Relaxed structures from a DFT study of the step SiHCl3(g) → SiCl3* + H* (at the two atoms of one dimer (bare Si and bare Si)) on clean Si(001)-2×1

They can include metastable forms, forms that only their symmetry keeps from distorting, and reference structures, such as a clean host or a free molecule. Many lattices were held, and may come from another functional. Learned potentials proposed many of the starting structures, and made any amorphous part.

A slab (3 Cl, 33 H and 113 Si atoms), relaxed in r2SCAN+rVV10 with the first 64 atoms held:
149
Lattice="15.3748 0 0 0 15.3748 0 0 0 23" pbc="T T F"
H 1.922 0.789 4.75
H 5.766 0.789 4.75
H 9.609 0.789 4.75
H 13.453 0.789 4.75
H 1.922 3.055 4.75
H 5.766 3.055 4.75
H 9.609 3.055 4.75
H 13.453 3.055 4.75
H 1.922 4.633 4.75
H 5.766 4.633 4.75
H 9.609 4.633 4.75
H 13.453 4.633 4.75
H 1.922 6.899 4.75
H 5.766 6.899 4.75
H 9.609 6.899 4.75
H 13.453 6.899 4.75
H 1.922 8.476 4.75
H 5.766 8.476 4.75
H 9.609 8.476 4.75
H 13.453 8.476 4.75
H 1.922 10.742 4.75
H 5.766 10.742 4.75
H 9.609 10.742 4.75
H 13.453 10.742 4.75
H 1.922 12.32 4.75
H 5.766 12.32 4.75
H 9.609 12.32 4.75
H 13.453 12.32 4.75
H 1.922 14.586 4.75
H 5.766 14.586 4.75
H 9.609 14.586 4.75
H 13.453 14.586 4.75
Si 1.922 1.922 5.718
Si 5.766 1.922 5.718
Si 9.609 1.922 5.718
Si 13.453 1.922 5.718
Si 1.922 5.766 5.718
Si 5.766 5.766 5.718
Si 9.609 5.766 5.718
Si 13.453 5.766 5.718
Si 1.922 9.609 5.718
Si 5.766 9.609 5.718
Si 9.609 9.609 5.718
Si 13.453 9.609 5.718
Si 1.922 13.453 5.718
Si 5.766 13.453 5.718
Si 9.609 13.453 5.718
Si 13.453 13.453 5.718
Si 0 1.922 7.077
Si 3.844 1.922 7.077
Si 7.687 1.922 7.077
Si 11.531 1.922 7.077
Si 0 5.766 7.077
Si 3.844 5.766 7.077
Si 7.687 5.766 7.077
Si 11.531 5.766 7.077
Si 0 9.609 7.077
Si 3.844 9.609 7.077
Si 7.687 9.609 7.077
Si 11.531 9.609 7.077
Si 0 13.453 7.077
Si 3.844 13.453 7.077
Si 7.687 13.453 7.077
Si 11.531 13.453 7.077
Si 3.861 0 8.437
Si 7.623 0 8.433
Si 11.543 0 8.436
Si 15.31 0 8.43
Si 3.902 3.841 8.428
Si 7.671 3.842 8.435
Si 11.591 3.843 8.434
Si 15.356 3.844 8.435
Si 3.858 7.687 8.433
Si 7.629 7.687 8.427
Si 11.563 7.687 8.424
Si 15.315 7.687 8.432
Si 3.902 11.533 8.428
Si 7.672 11.533 8.435
Si 11.591 11.531 8.434
Si 15.356 11.531 8.435
Si 1.889 0 9.688
Si 9.573 0 9.695
Si 1.95 3.844 9.689
Si 9.636 3.844 9.698
Si 1.893 7.687 9.693
Si 9.594 7.687 9.665
Si 1.951 11.53 9.69
Si 9.637 11.532 9.697
Si 5.739 0 9.895
Si 13.423 0 9.888
Si 5.788 3.835 9.882
Si 13.478 3.847 9.892
Si 5.741 7.687 9.88
Si 13.432 7.687 9.891
Si 5.788 11.54 9.881
Si 13.479 11.527 9.892
Si 1.921 1.922 11.013
Si 9.607 1.921 11.025
Si 1.926 5.764 11.018
Si 9.651 5.778 10.992
Si 1.926 9.61 11.019
Si 9.653 9.597 10.989
Si 1.922 13.453 11.013
Si 9.608 13.454 11.026
Si 5.766 1.922 11.305
Si 13.454 1.921 11.295
Si 5.748 5.759 11.277
Si 13.448 5.767 11.303
Si 5.747 9.615 11.277
Si 13.449 9.608 11.303
Si 5.766 13.453 11.305
Si 13.454 13.453 11.295
Si 0.106 1.814 12.547
Si 11.409 5.713 12.542
Si 7.801 5.79 12.47
Si 0.106 5.873 12.547
Si 0.107 9.5 12.548
Si 7.801 9.584 12.466
Si 11.409 9.662 12.541
Si 0.106 13.558 12.547
Si 7.793 1.807 12.567
Si 3.734 2.028 12.551
Si 11.429 2.023 12.554
Si 3.738 5.657 12.556
Si 3.739 9.719 12.558
Si 3.734 13.348 12.551
Si 11.43 13.352 12.555
Si 7.792 13.567 12.567
Si 2.848 0 13.286
Si 10.544 0 13.294
Si 0.989 3.844 13.28
Si 8.725 3.812 13.29
Si 2.866 7.688 13.296
Si 0.99 11.529 13.281
Si 8.724 11.561 13.289
Si 8.47 7.689 13.691
Si 10.875 7.688 13.727
Si 0.623 -0.001 14.006
Si 8.318 -0.001 14.022
Si 3.213 3.841 14.011
Si 10.94 3.863 13.978
Si 0.636 7.686 14.006
Si 3.214 11.535 14.012
Si 10.939 11.511 13.977
H 11.349 7.689 15.14
Si 7.289 7.7 15.705
Cl 6.019 6.085 15.779
Cl 6.104 9.376 15.818
Cl 8.48 7.65 17.358

A slab (3 Cl, 33 H and 113 Si atoms), relaxed in rev-vdW-DF2 with the first 64 atoms held:
149
Lattice="15.3748 0 0 0 15.3748 0 0 0 23" pbc="T T F"
H 1.922 0.789 4.75
H 5.766 0.789 4.75
H 9.609 0.789 4.75
H 13.453 0.789 4.75
H 1.922 3.055 4.75
H 5.766 3.055 4.75
H 9.609 3.055 4.75
H 13.453 3.055 4.75
H 1.922 4.633 4.75
H 5.766 4.633 4.75
H 9.609 4.633 4.75
H 13.453 4.633 4.75
H 1.922 6.899 4.75
H 5.766 6.899 4.75
H 9.609 6.899 4.75
H 13.453 6.899 4.75
H 1.922 8.476 4.75
H 5.766 8.476 4.75
H 9.609 8.476 4.75
H 13.453 8.476 4.75
H 1.922 10.742 4.75
H 5.766 10.742 4.75
H 9.609 10.742 4.75
H 13.453 10.742 4.75
H 1.922 12.32 4.75
H 5.766 12.32 4.75
H 9.609 12.32 4.75
H 13.453 12.32 4.75
H 1.922 14.586 4.75
H 5.766 14.586 4.75
H 9.609 14.586 4.75
H 13.453 14.586 4.75
Si 1.922 1.922 5.718
Si 5.766 1.922 5.718
Si 9.609 1.922 5.718
Si 13.453 1.922 5.718
Si 1.922 5.766 5.718
Si 5.766 5.766 5.718
Si 9.609 5.766 5.718
Si 13.453 5.766 5.718
Si 1.922 9.609 5.718
Si 5.766 9.609 5.718
Si 9.609 9.609 5.718
Si 13.453 9.609 5.718
Si 1.922 13.453 5.718
Si 5.766 13.453 5.718
Si 9.609 13.453 5.718
Si 13.453 13.453 5.718
Si 0 1.922 7.077
Si 3.844 1.922 7.077
Si 7.687 1.922 7.077
Si 11.531 1.922 7.077
Si 0 5.766 7.077
Si 3.844 5.766 7.077
Si 7.687 5.766 7.077
Si 11.531 5.766 7.077
Si 0 9.609 7.077
Si 3.844 9.609 7.077
Si 7.687 9.609 7.077
Si 11.531 9.609 7.077
Si 0 13.453 7.077
Si 3.844 13.453 7.077
Si 7.687 13.453 7.077
Si 11.531 13.453 7.077
Si 3.859 0 8.448
Si 7.622 0 8.445
Si 11.542 0 8.449
Si 15.309 0 8.444
Si 3.902 3.842 8.441
Si 7.673 3.842 8.445
Si 11.592 3.843 8.446
Si 15.356 3.844 8.447
Si 3.857 7.687 8.444
Si 7.629 7.687 8.438
Si 11.564 7.687 8.435
Si 15.314 7.687 8.445
Si 3.902 11.533 8.44
Si 7.673 11.533 8.445
Si 11.592 11.532 8.446
Si 15.357 11.531 8.447
Si 1.89 0 9.714
Si 9.573 0 9.721
Si 1.95 3.844 9.714
Si 9.637 3.842 9.721
Si 1.893 7.687 9.719
Si 9.596 7.687 9.687
Si 1.95 11.53 9.715
Si 9.637 11.534 9.72
Si 5.737 0 9.914
Si 13.421 0 9.909
Si 5.79 3.835 9.898
Si 13.48 3.847 9.912
Si 5.74 7.687 9.896
Si 13.431 7.687 9.912
Si 5.79 11.54 9.898
Si 13.48 11.528 9.912
Si 1.922 1.922 11.05
Si 9.655 5.777 11.024
Si 9.657 9.599 11.021
Si 9.608 1.921 11.063
Si 1.926 5.764 11.055
Si 1.927 9.61 11.056
Si 1.922 13.452 11.051
Si 9.609 13.454 11.064
Si 5.766 1.923 11.331
Si 13.454 1.921 11.324
Si 5.744 5.76 11.3
Si 13.449 5.766 11.331
Si 5.743 9.615 11.299
Si 13.449 9.609 11.331
Si 5.766 13.452 11.329
Si 13.454 13.453 11.324
Si 7.796 5.787 12.503
Si 7.796 9.588 12.498
Si 0.102 1.805 12.592
Si 7.786 1.797 12.611
Si 3.741 2.039 12.594
Si 11.435 2.031 12.6
Si 3.744 5.648 12.6
Si 11.414 5.702 12.585
Si 0.101 5.881 12.592
Si 0.102 9.491 12.593
Si 3.745 9.728 12.602
Si 11.413 9.674 12.584
Si 3.742 13.337 12.594
Si 11.436 13.345 12.601
Si 0.102 13.567 12.593
Si 7.785 13.577 12.611
Si 2.851 0.001 13.328
Si 10.54 0.001 13.343
Si 0.991 3.844 13.328
Si 8.73 3.808 13.339
Si 2.866 7.688 13.342
Si 0.992 11.529 13.328
Si 8.729 11.566 13.337
Si 8.476 7.689 13.724
Si 10.889 7.689 13.77
Si 0.611 -0.001 14.093
Si 8.296 0 14.11
Si 3.232 3.842 14.098
Si 10.961 3.865 14.069
Si 0.619 7.686 14.095
Si 3.233 11.535 14.1
Si 10.959 11.51 14.068
H 11.356 7.689 15.2
Si 7.269 7.7 15.734
Cl 5.993 6.064 15.803
Cl 6.057 9.383 15.827
Cl 8.446 7.665 17.419

A slab (3 Cl, 33 H and 113 Si atoms), relaxed in PBEsol with the first 64 atoms held:
149
Lattice="15.3748 0 0 0 15.3748 0 0 0 23" pbc="T T F"
H 1.922 0.789 4.75
H 5.766 0.789 4.75
H 9.609 0.789 4.75
H 13.453 0.789 4.75
H 1.922 3.055 4.75
H 5.766 3.055 4.75
H 9.609 3.055 4.75
H 13.453 3.055 4.75
H 1.922 4.633 4.75
H 5.766 4.633 4.75
H 9.609 4.633 4.75
H 13.453 4.633 4.75
H 1.922 6.899 4.75
H 5.766 6.899 4.75
H 9.609 6.899 4.75
H 13.453 6.899 4.75
H 1.922 8.476 4.75
H 5.766 8.476 4.75
H 9.609 8.476 4.75
H 13.453 8.476 4.75
H 1.922 10.742 4.75
H 5.766 10.742 4.75
H 9.609 10.742 4.75
H 13.453 10.742 4.75
H 1.922 12.32 4.75
H 5.766 12.32 4.75
H 9.609 12.32 4.75
H 13.453 12.32 4.75
H 1.922 14.586 4.75
H 5.766 14.586 4.75
H 9.609 14.586 4.75
H 13.453 14.586 4.75
Si 1.922 1.922 5.718
Si 5.766 1.922 5.718
Si 9.609 1.922 5.718
Si 13.453 1.922 5.718
Si 1.922 5.766 5.718
Si 5.766 5.766 5.718
Si 9.609 5.766 5.718
Si 13.453 5.766 5.718
Si 1.922 9.609 5.718
Si 5.766 9.609 5.718
Si 9.609 9.609 5.718
Si 13.453 9.609 5.718
Si 1.922 13.453 5.718
Si 5.766 13.453 5.718
Si 9.609 13.453 5.718
Si 13.453 13.453 5.718
Si 0 1.922 7.077
Si 3.844 1.922 7.077
Si 7.687 1.922 7.077
Si 11.531 1.922 7.077
Si 0 5.766 7.077
Si 3.844 5.766 7.077
Si 7.687 5.766 7.077
Si 11.531 5.766 7.077
Si 0 9.609 7.077
Si 3.844 9.609 7.077
Si 7.687 9.609 7.077
Si 11.531 9.609 7.077
Si 0 13.453 7.077
Si 3.844 13.453 7.077
Si 7.687 13.453 7.077
Si 11.531 13.453 7.077
Si 3.86 0 8.435
Si 7.616 0 8.431
Si 11.542 0 8.435
Si 15.304 0 8.43
Si 3.907 3.841 8.428
Si 7.673 3.842 8.434
Si 11.595 3.844 8.435
Si 15.354 3.844 8.434
Si 3.856 7.687 8.432
Si 7.624 7.687 8.426
Si 11.563 7.687 8.423
Si 15.307 7.687 8.432
Si 3.907 11.533 8.427
Si 7.673 11.532 8.434
Si 11.595 11.531 8.435
Si 15.355 11.531 8.434
Si 1.887 0 9.687
Si 9.571 0 9.692
Si 1.952 3.844 9.686
Si 9.638 3.844 9.7
Si 1.889 7.687 9.691
Si 9.592 7.687 9.663
Si 1.952 11.53 9.687
Si 9.638 11.532 9.699
Si 5.734 0 9.893
Si 13.419 -0.001 9.888
Si 5.793 3.834 9.879
Si 13.481 3.847 9.894
Si 5.737 7.687 9.878
Si 13.427 7.687 9.893
Si 5.792 11.541 9.879
Si 13.481 11.527 9.893
Si 1.923 1.922 11.014
Si 9.61 1.919 11.027
Si 1.925 5.763 11.02
Si 9.649 5.778 10.997
Si 1.926 9.611 11.019
Si 9.65 9.596 10.994
Si 1.923 13.452 11.015
Si 9.61 13.456 11.029
Si 5.767 1.922 11.299
Si 13.456 1.92 11.292
Si 5.743 5.759 11.269
Si 13.446 5.766 11.301
Si 5.742 9.615 11.268
Si 13.446 9.608 11.301
Si 5.767 13.453 11.298
Si 13.457 13.454 11.291
Si 0.106 1.798 12.546
Si 3.739 2.046 12.547
Si 11.409 5.698 12.543
Si 7.791 5.79 12.47
Si 0.103 5.887 12.544
Si 0.104 9.485 12.545
Si 7.791 9.583 12.465
Si 11.409 9.677 12.542
Si 3.74 13.33 12.548
Si 0.105 13.573 12.547
Si 7.79 1.785 12.563
Si 11.435 2.036 12.551
Si 3.74 5.641 12.554
Si 3.74 9.736 12.554
Si 11.436 13.339 12.552
Si 7.789 13.588 12.563
Si 2.837 0 13.234
Si 10.529 0 13.25
Si 1.007 3.844 13.235
Si 8.748 3.8 13.236
Si 2.849 7.688 13.245
Si 1.008 11.528 13.236
Si 8.745 11.572 13.236
Si 8.481 7.688 13.684
Si 10.88 7.688 13.713
Si 8.317 -0.001 14.049
Si 3.217 3.842 14.035
Si 10.944 3.861 14.002
Si 0.635 7.686 14.026
Si 3.218 11.534 14.036
Si 10.943 11.513 14
Si 0.629 15.373 14.03
H 11.339 7.689 15.148
Si 7.31 7.702 15.712
Cl 6.034 6.085 15.792
Cl 6.129 9.388 15.831
Cl 8.5 7.649 17.374
